Relaxed structures from a DFT study of interstitial H near the interface of Si4O5N2 on Si(001)

They can include metastable forms and reference structures, such as a clean host or a free molecule. Learned potentials proposed many of the starting structures, and made any amorphous part.

A periodic cell (H7N22O54Si154, net moment 1 μB), relaxed in r2SCAN:
237
Lattice="11.5491 0 0 0 11.5491 0 -0.5436 -0.5228 28.8671" pbc="T T T"
O 10.913 7.292 0.164
O 3.303 11.325 0.321
O 0.396 11.351 0.297
Si 10.301 11.417 0.497
Si 9.297 3.84 0.564
O 5.145 6.025 0.589
Si 4.946 11.252 0.622
Si 2.194 3.557 0.652
Si 4.569 7.537 0.651
Si 5.194 3.281 0.824
Si 9.469 7.448 1.004
Si 2.269 7.591 1.011
Si 1.846 11.353 1.118
Si 9.56 1.788 1.808
O 5.55 8.072 1.839
Si 5.469 5.236 2.033
Si 1.79 5.528 2.015
Si 9.551 9.581 1.959
Si 5.485 1.456 2.133
Si 1.836 1.828 2.23
Si 9.378 5.515 2.223
Si 5.533 9.665 2.284
Si 1.817 9.425 2.377
Si 7.582 1.723 3.259
Si 11.351 1.861 3.408
Si 7.388 5.607 3.41
Si 11.402 5.561 3.422
Si 7.615 9.656 3.388
Si 3.645 5.565 3.499
Si 11.337 9.459 3.512
Si 3.696 1.727 3.627
Si 3.687 9.572 3.738
Si 7.495 3.654 4.728
Si 7.496 7.612 4.7
Si 7.58 -0.061 4.818
Si 11.353 7.501 4.808
Si 11.361 11.452 4.781
Si 3.695 3.691 4.908
Si 11.376 3.707 4.854
Si 3.695 7.517 4.869
Si 3.639 11.454 5.051
Si 9.405 7.537 6.132
Si 5.655 -0.111 6.223
Si 9.475 -0.099 6.191
Si 1.743 3.689 6.231
Si 5.641 3.682 6.205
Si 9.412 3.707 6.157
Si 1.733 7.539 6.182
Si 5.638 7.562 6.179
Si 1.665 -0.106 6.253
Si 5.646 5.632 7.545
Si 9.416 5.634 7.536
Si 1.707 9.481 7.531
Si 5.615 9.489 7.547
Si 9.443 9.484 7.505
Si 1.721 1.791 7.611
Si 5.622 1.786 7.59
Si 9.453 1.803 7.568
Si 1.742 5.634 7.573
Si 3.676 1.774 8.919
Si 7.534 1.78 8.939
Si 3.697 5.64 8.909
Si 7.529 5.636 8.942
Si 11.352 5.639 8.922
Si 3.647 9.505 8.867
Si 7.536 9.497 8.904
Si 11.355 9.494 8.899
Si 11.362 1.795 8.958
Si 3.661 7.601 10.247
Si 3.664 -0.151 10.271
Si -0.176 -0.149 10.303
Si 7.516 -0.144 10.303
Si -0.177 3.711 10.301
Si 3.675 3.696 10.269
Si 7.526 3.698 10.283
Si -0.175 7.594 10.267
Si 7.527 7.586 10.271
Si 5.596 3.688 11.628
Si 9.443 3.671 11.635
Si 1.749 7.571 11.645
Si 9.457 7.614 11.617
Si 5.582 7.662 11.605
Si 5.565 -0.156 11.655
Si 1.77 -0.144 11.668
Si 9.444 -0.128 11.66
Si 1.76 3.688 11.656
Si 5.538 5.697 12.844
Si 9.494 5.646 12.871
Si 5.565 1.758 13.013
Si 1.746 5.624 12.995
Si 1.818 9.485 13.042
Si 9.425 9.516 13.031
Si 1.746 1.771 13.06
Si 9.441 1.775 13.054
Si 5.613 9.525 13.107
Si 7.512 5.773 14.045
Si -0.213 5.492 14.31
Si 3.703 5.67 14.314
Si -0.16 9.468 14.298
Si -0.186 1.729 14.437
Si 7.479 1.719 14.382
Si 3.678 1.801 14.434
Si 3.708 9.458 14.522
Si 7.557 9.625 14.508
Si 7.33 3.853 15.286
Si 7.513 7.546 15.586
Si 3.622 3.793 15.742
Si -0.108 7.553 15.662
Si -0.19 -0.237 15.777
Si 3.733 -0.111 15.821
Si -0.263 3.626 15.843
Si 3.75 7.469 15.872
Si 7.619 -0.025 16.06
Si 9.063 3.837 16.755
Si 5.626 4.436 16.804
Si 9.448 7.06 16.789
H -0.053 8.669 16.769
Si 1.745 6.812 16.949
Si 1.735 0.147 17.02
H 1.725 1.646 17.05
Si 5.781 6.79 16.955
Si 1.719 4.333 17.065
Si 5.577 -0.063 17.321
N 9.276 5.404 17.424
Si 9.684 -0.068 17.467
O 8.299 2.735 17.781
O 5.361 10.09 18.225
O 6.041 3.936 18.35
O 1.466 7.679 18.314
N 5.647 1.324 18.438
N 9.74 7.605 18.428
O 10.245 1.091 18.524
O 6.284 6.96 18.513
O 9.467 10.21 18.459
Si 6.898 2.579 18.613
O 1.982 3.681 18.556
Si 9.692 5.983 18.963
Si 1.841 -0.093 19.36
Si 9.378 8.916 19.427
O 11.131 5.436 19.473
N 3.556 -0.128 19.622
O 3.437 8.639 19.621
Si 4.434 9.921 19.576
Si 1.834 8.318 19.739
Si 4.535 1.298 19.801
Si 7.132 7.043 19.897
Si 10.865 1.292 20.031
N 1.043 1.454 19.951
Si 1.916 3.007 20.036
N 7.793 8.647 20.027
O 7.401 2.303 20.117
N 8.472 5.895 20.136
N 1.188 9.942 20.053
N 3.478 2.501 20.579
O 7.567 -0.317 20.812
Si 0.438 5.675 20.84
O 1.355 7.076 20.759
O 10.366 8.997 20.766
O 5.419 9.704 20.839
O 10.604 -0.041 20.899
O 10.14 2.47 20.89
H 6.133 6.818 20.942
O 1.311 4.261 20.98
Si 7.023 9.731 21.085
Si 7.048 1.166 21.243
Si -0.101 10.161 21.179
N 5.367 1.138 21.352
Si 9.001 5.62 21.742
N 10.735 5.84 22.043
H 2.903 0.498 22.097
Si 3.877 1.592 22.082
O 8.615 4.129 22.232
Si 9.253 2.649 22.262
O 7.998 1.629 22.465
O 8.09 6.673 22.571
O 7.331 9.259 22.618
O 0.541 10.358 22.668
Si 7.23 7.804 23.328
O 5.64 7.425 23.371
O 10.185 2.435 23.555
O 3.943 2.039 23.65
H 1.237 4.705 23.749
Si 10.951 6.148 23.726
O 10.791 7.736 24.07
Si 1.008 10.879 24.16
H 7.073 4.368 24.346
N 0.856 5.454 24.313
O 3.225 8.088 24.337
O 2.516 -0.079 24.373
O 9.641 5.522 24.473
O 0.057 0.546 24.625
Si 4.705 7.511 24.69
Si 3.579 1.032 24.919
Si 10.492 1.664 24.938
N 7.832 7.74 24.931
N 0.874 9.475 25.124
N 7.104 4.945 25.175
Si 8.379 6.077 25.329
Si 10.9 8.748 25.34
O 4.916 0.268 25.421
O 4.596 6.026 25.376
O 9.786 9.911 25.428
Si 2.194 8.497 25.544
O 9.21 0.921 25.597
N 5.375 8.619 25.823
O 11.007 2.783 25.972
Si 1.346 5.544 25.967
Si 7.057 8.829 26.04
N 7.272 10.551 26.024
O 3.027 1.944 26.137
Si 5.727 5.142 26.17
O 1.809 7.072 26.217
Si 8.9 11.015 26.238
O 2.473 4.463 26.393
Si 5.933 -0.081 26.654
O 10.876 7.908 26.718
O 2.954 9.379 26.654
N 5.092 3.669 26.794
Si 3.399 3.282 27.014
N 0.002 5.252 27.012
N 8.864 6.149 26.954
Si 4.449 9.104 27.172
O 6.492 1.298 27.301
Si -0.397 3.611 27.346
O 6.287 6.034 27.419
Si 10.455 6.507 27.428
O 7.45 8.381 27.559
O 9.227 11.012 27.831
Si 6.077 2.752 27.927
N 5.097 10.54 27.88
Si 7.62 6.794 27.954
O 0.72 2.826 28.199
O 4.372 7.891 28.221
O 9.885 3.586 28.314
O 7.427 3.45 28.477
H 1.205 7.317 28.524
N 3.188 2.984 28.73

A periodic cell (H7N22O54Si154, charge +1), relaxed in r2SCAN:
237
Lattice="11.5491 0 0 0 11.5491 0 -0.5436 -0.5228 28.8671" pbc="T T T"
O 10.915 7.294 0.172
O 3.307 11.326 0.325
O 0.399 11.352 0.301
Si 10.305 11.418 0.499
Si 9.3 3.843 0.57
O 5.152 6.024 0.593
Si 4.949 11.252 0.625
Si 2.199 3.556 0.657
Si 4.574 7.535 0.653
Si 5.2 3.282 0.829
Si 9.47 7.448 1.009
Si 2.273 7.588 1.01
Si 1.849 11.352 1.119
Si 9.562 1.789 1.81
O 5.552 8.07 1.844
Si 5.473 5.236 2.037
Si 1.792 5.527 2.018
Si 9.552 9.582 1.96
Si 5.487 1.455 2.137
Si 1.838 1.826 2.233
Si 9.379 5.516 2.23
Si 5.534 9.663 2.285
Si 1.818 9.422 2.374
Si 7.585 1.721 3.262
Si 11.353 1.86 3.41
Si 7.389 5.606 3.416
Si 11.404 5.561 3.425
Si 7.616 9.655 3.388
Si 3.647 5.563 3.501
Si 11.338 9.457 3.511
Si 3.697 1.725 3.629
Si 3.687 9.568 3.735
Si 7.494 3.651 4.731
Si 7.496 7.612 4.701
Si 7.581 -0.064 4.817
Si 11.354 7.501 4.809
Si 11.361 11.45 4.78
Si 3.695 3.689 4.909
Si 11.377 3.705 4.856
Si 3.695 7.515 4.868
Si 3.638 11.448 5.048
Si 9.405 7.535 6.132
Si 1.665 -0.111 6.25
Si 9.475 -0.103 6.19
Si 1.744 3.686 6.231
Si 5.639 3.677 6.208
Si 9.412 3.703 6.158
Si 1.733 7.537 6.181
Si 5.637 7.559 6.178
Si 5.654 11.429 6.216
Si 5.643 5.63 7.544
Si 9.415 5.633 7.535
Si 1.706 9.477 7.53
Si 5.612 9.485 7.545
Si 9.441 9.481 7.505
Si 1.722 1.785 7.607
Si 5.617 1.773 7.583
Si 9.452 1.798 7.567
Si 1.742 5.632 7.572
Si 3.675 1.761 8.918
Si 7.526 1.768 8.929
Si 3.694 5.637 8.91
Si 7.527 5.634 8.94
Si 11.351 5.636 8.919
Si 3.645 9.501 8.866
Si 7.533 9.495 8.902
Si 11.354 9.491 8.897
Si 11.365 1.787 8.953
Si 3.659 7.601 10.247
Si -0.175 -0.155 10.303
Si 3.657 -0.162 10.278
Si 7.51 -0.148 10.303
Si -0.174 3.703 10.29
Si 3.682 3.685 10.258
Si 7.512 3.687 10.265
Si -0.179 7.592 10.263
Si 7.521 7.586 10.27
Si 9.43 3.641 11.599
Si 1.771 3.668 11.637
Si 5.594 3.688 11.628
Si 1.743 7.569 11.644
Si 9.454 7.614 11.613
Si 5.577 7.664 11.608
Si 1.763 -0.158 11.681
Si 5.56 -0.153 11.658
Si 9.443 -0.128 11.654
Si 9.46 5.613 12.815
Si 5.536 5.699 12.848
Si 5.567 1.762 13.016
Si 1.764 5.606 12.962
Si 9.401 9.522 13.032
Si 1.747 1.765 13.06
Si 9.437 1.77 13.052
Si 1.803 9.468 13.069
Si 5.607 9.528 13.108
Si 7.516 5.768 14.044
Si -0.226 5.409 14.215
Si 3.698 5.674 14.323
Si -0.192 9.509 14.331
Si -0.186 1.718 14.436
Si 7.481 1.722 14.386
Si 3.677 1.808 14.434
Si 3.706 9.485 14.533
Si 7.545 9.644 14.517
Si 7.337 3.855 15.292
Si 11.186 7.415 15.339
Si 7.543 7.558 15.573
Si -0.199 -0.216 15.825
Si 3.733 -0.088 15.834
Si -0.281 3.619 15.84
Si 3.639 3.796 15.75
H 1.12 7.438 15.909
Si 3.852 7.494 15.871
Si 7.616 -0.01 16.072
Si 9.058 3.861 16.772
Si 5.642 4.434 16.817
Si 9.447 7.087 16.828
Si 1.741 0.169 17.038
H 1.711 1.67 17.047
Si 5.846 6.778 16.965
Si 1.718 4.286 17.066
Si 1.967 6.776 17.094
Si 5.579 -0.046 17.329
N 9.291 5.432 17.434
Si 9.669 -0.042 17.498
O 8.305 2.758 17.797
O 1.4 7.776 18.247
O 5.359 10.097 18.213
N 5.652 1.334 18.448
O 6.045 3.944 18.364
N 9.799 7.632 18.439
O 10.242 1.114 18.545
O 6.321 6.963 18.519
O 9.474 10.223 18.472
Si 6.904 2.587 18.631
O 1.98 3.686 18.567
Si 9.721 5.998 18.977
Si 1.845 -0.068 19.377
Si 9.391 8.935 19.45
O 11.155 5.433 19.47
N 3.561 -0.12 19.625
O 3.414 8.651 19.562
Si 4.431 9.925 19.563
Si 1.809 8.36 19.72
Si 4.543 1.304 19.817
Si 7.153 7.047 19.916
N 1.046 1.469 19.966
N 7.805 8.653 20.032
Si 10.865 1.312 20.054
O 7.409 2.306 20.13
Si 1.926 3.016 20.057
N 8.501 5.912 20.142
N 1.18 9.97 20.057
N 3.488 2.509 20.588
O 1.361 7.087 20.7
O 7.56 -0.314 20.812
Si 0.449 5.682 20.846
O 10.376 9.013 20.785
O 5.414 9.686 20.819
O 10.6 -0.022 20.915
O 10.148 2.494 20.905
H 6.141 6.812 20.945
O 1.331 4.277 20.988
Si 7.018 9.733 21.088
Si -0.1 10.185 21.203
Si 7.054 1.17 21.258
N 5.373 1.142 21.363
Si 9.017 5.635 21.758
N 10.752 5.856 22.046
H 2.908 0.51 22.103
Si 3.886 1.6 22.1
O 8.619 4.144 22.235
Si 9.258 2.665 22.28
O 8.008 1.635 22.473
O 8.097 6.697 22.559
O 7.32 9.267 22.619
O 0.557 10.376 22.677
Si 7.23 7.812 23.337
O 5.643 7.426 23.373
O 10.192 2.45 23.567
O 3.953 2.048 23.662
Si 10.964 6.158 23.738
H 1.198 4.661 23.785
O 10.81 7.744 24.079
Si 1.017 10.893 24.179
N 0.865 5.455 24.319
O 3.23 8.095 24.339
O 2.525 -0.067 24.379
H 7.078 4.37 24.351
O 9.64 5.533 24.459
O 0.063 0.56 24.632
Si 4.708 7.513 24.695
Si 3.588 1.04 24.934
N 7.84 7.746 24.933
Si 10.495 1.674 24.951
N 0.881 9.487 25.133
N 7.109 4.951 25.176
Si 8.384 6.081 25.332
O 4.924 0.275 25.429
O 4.599 6.028 25.379
Si 10.909 8.757 25.352
O 9.793 9.919 25.429
Si 2.201 8.505 25.548
O 9.213 0.927 25.6
N 5.382 8.621 25.827
O 11.007 2.795 25.982
Si 1.353 5.55 25.976
Si 7.062 8.833 26.046
N 7.277 10.555 26.027
O 3.03 1.951 26.147
Si 5.731 5.145 26.174
O 1.81 7.08 26.216
Si 8.904 11.02 26.242
O 2.48 4.47 26.403
Si 5.941 -0.078 26.662
O 10.88 7.917 26.728
O 2.962 9.383 26.659
N 5.099 3.672 26.799
Si 3.405 3.288 27.024
N 0.009 5.259 27.02
N 8.873 6.153 26.955
Si 4.457 9.105 27.177
O 6.5 1.301 27.309
Si -0.391 3.619 27.357
O 6.293 6.038 27.421
Si 10.461 6.513 27.436
O 7.458 8.383 27.563
O 9.231 11.017 27.834
Si 6.084 2.755 27.932
N 5.105 10.542 27.886
Si 7.626 6.796 27.956
O 0.727 2.829 28.203
O 4.378 7.892 28.225
O 9.894 3.596 28.329
O 7.434 3.455 28.481
H 1.209 7.314 28.524
N 3.194 2.987 28.738

A periodic cell (H7N22O54Si154, charge +1), relaxed in r2SCAN:
237
Lattice="11.5491 0 0 0 11.5491 0 -0.5436 -0.5228 28.8671" pbc="T T T"
O 10.922 7.294 0.17
O 3.313 11.326 0.326
O 0.405 11.351 0.301
Si 10.311 11.418 0.499
Si 9.304 3.842 0.57
O 5.157 6.024 0.593
Si 4.955 11.252 0.626
Si 2.202 3.556 0.657
Si 4.58 7.535 0.655
Si 5.203 3.282 0.829
Si 9.477 7.448 1.009
Si 2.28 7.588 1.013
Si 1.855 11.352 1.12
Si 9.569 1.789 1.81
O 5.56 8.07 1.844
Si 5.479 5.236 2.037
Si 1.799 5.527 2.02
Si 9.56 9.582 1.96
Si 5.495 1.456 2.137
Si 1.845 1.827 2.234
Si 9.386 5.516 2.229
Si 5.542 9.663 2.286
Si 1.826 9.423 2.377
Si 7.593 1.722 3.261
Si 11.36 1.861 3.41
Si 7.397 5.607 3.414
Si 11.411 5.561 3.425
Si 7.625 9.655 3.388
Si 3.655 5.563 3.502
Si 11.346 9.457 3.511
Si 3.705 1.726 3.629
Si 3.696 9.569 3.737
Si 7.506 3.653 4.728
Si 7.506 7.613 4.701
Si 7.59 -0.063 4.816
Si 11.362 7.501 4.809
Si 11.369 11.45 4.78
Si 3.707 3.689 4.911
Si 11.386 3.706 4.855
Si 3.705 7.515 4.87
Si 3.648 11.45 5.05
Si 9.414 7.536 6.132
Si 1.673 -0.109 6.249
Si 9.485 -0.102 6.19
Si 1.754 3.688 6.231
Si 5.655 3.678 6.207
Si 9.422 3.706 6.158
Si 1.742 7.538 6.182
Si 5.648 7.56 6.18
Si 5.665 11.431 6.218
Si 5.658 5.63 7.545
Si 9.427 5.634 7.535
Si 1.716 9.48 7.529
Si 5.626 9.486 7.546
Si 9.452 9.483 7.505
Si 1.731 1.787 7.606
Si 5.637 1.776 7.585
Si 9.463 1.8 7.566
Si 1.753 5.633 7.572
Si 3.691 1.768 8.907
Si 7.546 1.767 8.938
Si 3.708 5.639 8.908
Si 7.542 5.634 8.943
Si 11.363 5.637 8.919
Si 3.656 9.505 8.863
Si 7.546 9.497 8.905
Si 11.366 9.493 8.897
Si 11.373 1.789 8.953
Si 3.674 7.602 10.243
Si -0.163 -0.152 10.303
Si 7.536 -0.152 10.314
Si 3.68 -0.15 10.264
Si -0.168 3.704 10.291
Si 3.688 3.687 10.256
Si 7.526 3.689 10.273
Si -0.161 7.594 10.263
Si 7.538 7.588 10.272
Si 9.443 3.644 11.613
Si 1.775 3.668 11.637
Si 5.6 3.687 11.624
Si 1.762 7.572 11.643
Si 9.473 7.616 11.614
Si 5.593 7.668 11.605
Si 1.788 -0.134 11.659
Si 5.577 -0.147 11.654
Si 9.469 -0.143 11.677
Si 9.476 5.624 12.824
Si 5.527 5.699 12.837
Si 5.567 1.765 13.017
Si 1.765 5.602 12.965
Si 1.864 9.498 13.031
Si 1.752 1.768 13.066
Si 9.448 1.767 13.061
Si 5.634 9.536 13.102
Si 9.468 9.498 13.061
Si 7.511 5.745 14.022
Si -0.234 5.404 14.242
Si 3.7 5.678 14.325
Si -0.091 9.493 14.327
Si 7.483 1.721 14.384
Si 3.681 1.814 14.44
Si -0.182 1.71 14.451
Si 3.738 9.481 14.528
Si 7.579 9.66 14.508
Si 7.322 3.852 15.296
Si 0.157 7.391 15.332
Si 7.429 7.556 15.515
Si -0.172 -0.237 15.83
Si 3.743 -0.091 15.83
Si 3.614 3.805 15.755
Si -0.263 3.611 15.864
Si 3.759 7.493 15.881
Si 7.624 -0.006 16.076
H 10.453 7.676 16.208
Si 9.055 3.835 16.759
Si 5.619 4.433 16.819
Si 9.168 7.06 16.917
Si 1.757 0.178 17.042
H 1.736 1.677 17.048
Si 5.766 6.783 16.968
Si 1.75 6.87 16.967
Si 1.714 4.361 17.085
Si 5.58 -0.044 17.332
N 9.263 5.418 17.438
Si 9.675 -0.056 17.495
O 8.298 2.746 17.793
O 1.323 7.846 18.225
O 5.365 10.105 18.225
N 5.646 1.34 18.448
O 6.048 3.95 18.363
O 10.244 1.102 18.54
O 6.35 6.971 18.493
N 9.688 7.621 18.452
O 9.443 10.217 18.477
Si 6.898 2.587 18.631
O 1.984 3.706 18.568
Si 9.705 5.983 18.993
Si 1.84 -0.057 19.378
O 11.15 5.449 19.459
O 3.397 8.659 19.531
Si 9.348 8.945 19.473
N 3.555 -0.111 19.627
Si 4.416 9.93 19.561
Si 1.79 8.374 19.688
Si 4.536 1.312 19.816
Si 7.135 7.035 19.922
N 1.039 1.482 19.964
Si 10.861 1.316 20.051
O 7.406 2.304 20.129
Si 1.922 3.03 20.05
N 7.774 8.647 20.067
N 1.174 9.986 20.061
N 8.482 5.89 20.152
N 3.482 2.519 20.587
O 1.354 7.098 20.677
O 7.538 -0.32 20.823
Si 0.448 5.696 20.839
O 10.368 9.017 20.777
O 5.382 9.684 20.832
O 10.591 -0.016 20.917
O 10.137 2.499 20.898
H 6.106 6.78 20.928
O 1.321 4.288 20.985
Si 6.983 9.735 21.112
Si -0.106 10.192 21.202
Si 7.045 1.171 21.26
N 5.364 1.151 21.364
Si 9.01 5.632 21.768
N 10.748 5.863 22.039
H 2.895 0.523 22.102
Si 3.877 1.609 22.099
Si 9.255 2.661 22.28
O 8.618 4.142 22.252
O 8.005 1.633 22.473
O 8.088 6.704 22.554
O 7.292 9.275 22.642
O 0.543 10.377 22.68
Si 7.222 7.811 23.345
O 5.638 7.413 23.378
O 10.195 2.44 23.562
O 3.949 2.05 23.663
Si 10.964 6.161 23.734
H 1.202 4.668 23.777
O 10.809 7.746 24.075
Si 1.017 10.892 24.179
N 0.865 5.457 24.315
O 3.23 8.093 24.342
O 2.527 -0.071 24.377
H 7.08 4.365 24.354
O 9.639 5.537 24.453
O 0.068 0.559 24.64
Si 4.706 7.509 24.701
Si 3.588 1.038 24.933
N 7.839 7.744 24.937
Si 10.497 1.671 24.952
N 0.883 9.485 25.133
N 7.109 4.951 25.177
Si 8.385 6.08 25.334
O 4.926 0.274 25.426
O 4.598 6.026 25.387
Si 10.909 8.757 25.35
O 9.794 9.919 25.428
O 9.214 0.926 25.6
Si 2.201 8.503 25.55
N 5.382 8.62 25.828
O 11.007 2.796 25.98
Si 1.355 5.548 25.974
Si 7.063 8.832 26.049
N 7.279 10.553 26.029
O 3.032 1.946 26.149
Si 5.733 5.144 26.177
O 1.811 7.077 26.217
Si 8.906 11.019 26.243
O 2.48 4.466 26.398
Si 5.942 -0.078 26.661
O 10.882 7.916 26.724
O 2.962 9.382 26.662
N 5.101 3.67 26.799
Si 3.407 3.286 27.022
N 0.011 5.258 27.018
N 8.876 6.152 26.955
Si 4.458 9.105 27.178
O 6.503 1.3 27.308
Si -0.388 3.618 27.356
O 6.298 6.035 27.423
Si 10.465 6.512 27.434
O 7.459 8.382 27.565
O 9.237 11.015 27.834
Si 6.086 2.753 27.932
N 5.106 10.542 27.885
Si 7.63 6.794 27.958
O 0.73 2.829 28.203
O 4.383 7.892 28.226
O 9.896 3.596 28.327
O 7.437 3.453 28.482
H 1.216 7.313 28.526
N 3.197 2.987 28.738

A periodic cell (H7N22O54Si154, charge -1), relaxed in r2SCAN:
237
Lattice="11.5491 0 0 0 11.5491 0 -0.5436 -0.5228 28.8671" pbc="T T T"
O 10.91 7.288 0.16
O 0.394 11.343 0.291
O 3.301 11.316 0.315
Si 10.299 11.411 0.494
Si 2.193 3.549 0.644
Si 9.297 3.836 0.564
O 5.143 6.016 0.582
Si 4.568 7.528 0.644
Si 4.944 11.245 0.619
Si 5.194 3.275 0.82
Si 9.466 7.442 1.002
Si 2.269 7.58 1.007
Si 1.844 11.343 1.113
Si 9.558 1.781 1.805
O 5.555 8.065 1.824
Si 5.466 5.229 2.03
Si 1.789 5.517 2.013
Si 9.549 9.573 1.957
Si 5.482 1.449 2.127
Si 1.835 1.819 2.223
Si 9.373 5.508 2.223
Si 5.532 9.655 2.279
Si 1.815 9.414 2.37
Si 7.58 1.712 3.257
Si 11.351 1.85 3.404
Si 7.384 5.597 3.41
Si 11.4 5.55 3.42
Si 7.612 9.644 3.385
Si 3.644 5.552 3.498
Si 11.337 9.446 3.507
Si 3.693 1.716 3.623
Si 3.685 9.557 3.732
Si 7.49 3.642 4.727
Si 7.493 7.601 4.701
Si 7.578 -0.074 4.814
Si 11.351 7.49 4.807
Si 11.361 11.438 4.775
Si 3.694 3.678 4.909
Si 11.375 3.694 4.851
Si 3.693 7.504 4.869
Si 3.637 11.439 5.045
Si 9.403 7.523 6.132
Si 1.74 3.675 6.231
Si 5.638 3.664 6.211
Si 9.409 3.692 6.151
Si 1.73 7.526 6.184
Si 5.635 7.548 6.181
Si 1.663 11.428 6.248
Si 5.652 11.42 6.218
Si 9.475 11.433 6.184
Si 9.415 5.617 7.533
Si 1.703 9.468 7.532
Si 5.612 9.475 7.549
Si 9.44 9.47 7.506
Si 1.719 1.774 7.608
Si 5.62 1.761 7.591
Si 9.452 1.785 7.555
Si 1.74 5.62 7.575
Si 5.643 5.618 7.55
Si 3.673 1.751 8.921
Si 7.54 1.753 8.93
Si 11.355 1.777 8.949
Si 3.692 5.626 8.915
Si 7.532 5.618 8.943
Si 11.348 5.621 8.921
Si 3.643 9.49 8.869
Si 7.534 9.481 8.907
Si 11.351 9.478 8.903
Si -0.185 -0.16 10.305
Si 3.653 -0.171 10.281
Si 7.521 -0.161 10.31
Si -0.174 3.687 10.294
Si 3.679 3.673 10.266
Si 7.521 3.67 10.268
Si -0.176 7.576 10.269
Si 3.655 7.59 10.253
Si 7.527 7.57 10.274
Si 9.435 3.641 11.613
Si 1.766 3.667 11.648
Si 5.602 3.687 11.623
Si 5.582 7.639 11.603
Si 9.459 7.597 11.624
Si 1.75 -0.169 11.679
Si 5.565 -0.156 11.653
Si 9.447 -0.161 11.682
Si 1.742 7.542 11.654
Si 9.482 5.608 12.845
Si 5.501 5.681 12.854
Si 5.55 1.762 13.014
Si 1.8 5.586 12.992
Si 1.749 1.754 13.062
Si 9.434 1.758 13.055
Si 1.799 9.459 13.055
Si 5.614 9.518 13.08
Si 9.445 9.485 13.075
Si 7.5 5.776 14.02
Si -0.201 5.439 14.243
Si -0.19 1.702 14.435
Si 7.466 1.736 14.382
Si 3.709 5.794 14.371
Si -0.15 9.404 14.396
Si 3.672 1.831 14.456
Si 3.714 9.475 14.474
Si 7.544 9.611 14.507
Si 7.296 3.876 15.287
Si -0.141 7.353 15.544
Si 7.483 7.532 15.586
Si 3.585 3.854 15.709
Si -0.185 -0.248 15.804
Si 3.74 -0.104 15.801
Si -0.279 3.608 15.826
Si 7.61 -0.018 16.049
Si 3.676 7.788 16.168
Si 9.046 3.858 16.737
Si 5.578 4.474 16.795
Si 9.451 7.079 16.764
Si 1.753 0.166 17.011
H 1.694 1.665 17.034
Si 5.722 6.823 16.963
Si 1.65 6.857 16.97
Si 1.681 4.372 17.056
H 3.481 8.943 17.17
Si 5.576 -0.054 17.323
N 9.28 5.421 17.413
Si 9.671 -0.047 17.465
O 8.284 2.759 17.775
O 6.021 3.965 18.339
O 1.307 7.78 18.308
O 5.422 10.133 18.284
N 5.633 1.351 18.427
N 9.746 7.631 18.408
O 10.228 1.112 18.526
O 1.965 3.699 18.544
O 6.325 6.956 18.502
O 9.46 10.235 18.465
Si 6.878 2.61 18.598
Si 9.699 6.005 18.942
Si 1.836 -0.071 19.348
Si 9.373 8.933 19.418
O 11.131 5.451 19.467
N 3.55 -0.12 19.62
Si 4.423 9.922 19.577
Si 1.798 8.353 19.725
O 3.408 8.646 19.66
Si 4.527 1.309 19.784
N 1.033 1.475 19.948
Si 7.142 7.052 19.887
Si 10.857 1.315 20.025
Si 1.908 3.027 20.019
N 7.794 8.659 20.03
O 7.385 2.324 20.106
N 8.491 5.916 20.131
N 1.174 9.983 20.061
N 3.47 2.514 20.567
O 1.353 7.092 20.747
O 7.55 -0.306 20.811
Si 0.442 5.693 20.827
O 10.36 9.02 20.763
O 10.588 -0.008 20.911
O 10.134 2.497 20.884
H 6.149 6.82 20.938
O 5.401 9.697 20.853
O 1.315 4.28 20.976
Si 7.008 9.739 21.078
Si 7.035 1.183 21.225
Si -0.117 10.192 21.175
N 5.355 1.15 21.344
Si 9.011 5.634 21.731
N 10.742 5.849 22.04
H 2.885 0.517 22.091
Si 3.866 1.605 22.064
O 8.616 4.147 22.235
Si 9.244 2.663 22.252
O 7.986 1.647 22.451
O 8.102 6.68 22.575
O 7.324 9.269 22.616
O 0.517 10.373 22.674
Si 7.233 7.812 23.318
O 5.643 7.422 23.368
O 10.174 2.432 23.549
O 3.939 2.043 23.64
H 1.282 4.752 23.722
Si 10.955 6.151 23.72
O 10.791 7.738 24.07
Si 1.001 10.887 24.158
H 7.073 4.382 24.331
N 0.858 5.457 24.312
O 3.224 8.086 24.333
O 2.511 -0.075 24.369
O 9.651 5.525 24.477
O 0.057 0.554 24.641
Si 4.706 7.509 24.683
Si 3.577 1.037 24.906
Si 10.482 1.668 24.933
N 7.832 7.744 24.926
N 0.874 9.479 25.122
N 7.107 4.947 25.168
Si 8.382 6.082 25.32
Si 10.901 8.751 25.337
O 4.911 0.269 25.416
O 4.598 6.024 25.37
O 9.786 9.914 25.426
Si 2.193 8.499 25.538
O 9.202 0.922 25.593
N 5.374 8.617 25.818
O 10.986 2.792 25.97
Si 1.347 5.547 25.964
Si 7.055 8.828 26.034
N 7.269 10.55 26.02
O 3.028 1.948 26.127
Si 5.73 5.141 26.163
O 1.81 7.076 26.217
Si 8.896 11.015 26.235
O 2.476 4.469 26.393
Si 5.927 -0.084 26.648
O 2.955 9.381 26.647
O 10.876 7.913 26.717
N 5.095 3.669 26.788
N 8.864 6.153 26.947
Si 3.401 3.282 27.008
N 0.002 5.255 27.006
Si 4.448 9.1 27.168
O 6.487 1.295 27.296
Si -0.399 3.615 27.342
O 6.289 6.031 27.415
Si 10.454 6.509 27.423
O 7.446 8.38 27.554
O 9.224 11.011 27.828
Si 6.077 2.749 27.923
Si 7.62 6.793 27.949
N 5.096 10.536 27.875
O 0.723 2.826 28.185
O 4.366 7.883 28.211
O 9.891 3.595 28.322
O 7.433 3.442 28.467
H 1.207 7.303 28.519
N 3.189 2.978 28.722
